Relaxed surfaces of ZnInAlSe4 (I-4)

Miller indices refer to the conventional cell with roughly a = 5.7 Å, c = 10.8 Å. A slab's termination, or an adsorbate's site, needn't be the most stable one. Unless it was free, the lattice is the bulk crystal's, which may come from another functional.

A (102) slab (6 Al, 6 In, 24 Se and 6 Zn atoms), relaxed in r2SCAN+rVV10 with the first 14 atoms held:
42
Lattice="5.7136 0 0 0 15.8063 0 0 0 24.5088" pbc="T T F"
Se 4.314 5.534 11.118
Se 4.256 13.302 11.246
Al 0 3.594 11.29
Zn 0 7.545 11.29
In 0 15.448 11.29
Se 4.192 1.742 11.378
Se 4.378 9.603 11.418
Se 1.457 11.371 13.091
Se 1.399 3.334 13.22
In 2.857 5.48 13.263
Al 2.857 9.431 13.263
Zn 2.857 13.383 13.263
Se 1.335 7.58 13.351
Se 1.521 15.441 13.391
Se 4.628 5.894 6.54
Se 3.982 1.751 7.089
Se 4.377 9.646 7.217
Se 4.109 13.612 7.252
In 5.299 3.721 7.714
Al 5.482 7.631 7.724
Zn 5.378 11.823 7.922
Se 1.422 15.512 9.128
Zn 2.938 1.628 9.22
Al 2.914 13.634 9.237
Se 1.491 7.397 9.29
Se 1.493 3.765 9.448
In 2.817 9.655 9.352
Se 1.369 11.74 9.56
Se 4.438 1.395 14.951
Zn 5.695 3.456 15.233
Se 4.243 9.144 15.166
Al 0.023 15.124 15.255
Se 4.427 5.538 15.359
In 0.083 11.306 15.364
Se 4.158 13.369 15.351
In 2.507 1.251 16.552
Zn 2.466 9.239 16.836
Al 2.614 5.48 16.866
Se 1.395 3.479 17.298
Se 1.211 15.088 17.298
Se 1.376 11.188 17.496
Se 1.696 7.237 17.89

A (102) slab (9 Al, 9 In, 36 Se and 9 Zn atoms), relaxed in r2SCAN+rVV10 with the first 21 atoms held:
63
Lattice="5.7136 0 0 0 15.8063 0 0 0 30.4301" pbc="T T F"
Se 1.457 11.371 13.091
Se 1.399 3.334 13.22
In 2.857 5.48 13.263
Al 2.857 9.431 13.263
Zn 2.857 13.383 13.263
Se 1.335 7.58 13.351
Se 1.521 15.441 13.391
Se 4.314 1.403 15.065
Zn 0 3.415 15.237
Se 4.256 9.172 15.194
In 0 11.318 15.237
Al 0 15.269 15.237
Se 4.192 13.417 15.325
Se 4.378 5.473 15.365
Se 1.457 7.241 17.039
In 2.857 1.349 17.211
Al 2.857 5.301 17.211
Zn 2.857 9.252 17.211
Se 1.399 15.009 17.167
Se 1.335 3.449 17.299
Se 1.521 11.31 17.339
Se 4.626 5.887 6.536
Se 3.974 1.747 7.059
Se 4.367 9.633 7.224
Se 4.098 13.591 7.226
In 5.295 3.708 7.703
Al 5.471 7.615 7.736
Zn 5.358 11.809 7.931
Se 1.399 15.516 9.072
Zn 2.929 1.629 9.19
Al 2.887 13.639 9.198
Se 1.485 7.385 9.296
In 2.795 9.644 9.343
Se 1.486 3.753 9.435
Se 1.356 11.737 9.564
Se 4.318 5.52 11.101
Se 4.208 13.354 11.216
Al 0.003 3.555 11.291
Zn 0.005 7.509 11.321
In 0.019 15.457 11.252
Se 4.169 1.739 11.353
Se 4.381 9.569 11.403
Se 4.251 13.065 19.042
In 5.706 7.247 19.144
Se 4.257 5.083 19.162
Al 0.003 11.188 19.201
Zn 0.007 15.009 19.215
Se 4.353 1.283 19.339
Se 4.178 9.307 19.293
Se 1.567 3.104 20.867
Se 1.368 10.865 21.115
Al 2.845 1.02 21.198
Zn 2.805 5.183 21.152
Se 1.538 7.258 21.276
In 2.922 13.012 21.347
Se 1.274 15.065 21.308
In 5.332 2.979 22.453
Al 5.438 7.198 22.772
Zn 5.306 10.948 22.787
Se 4.056 1.003 23.226
Se 4.223 5.197 23.216
Se 4.239 12.908 23.46
Se 4.519 8.944 23.815
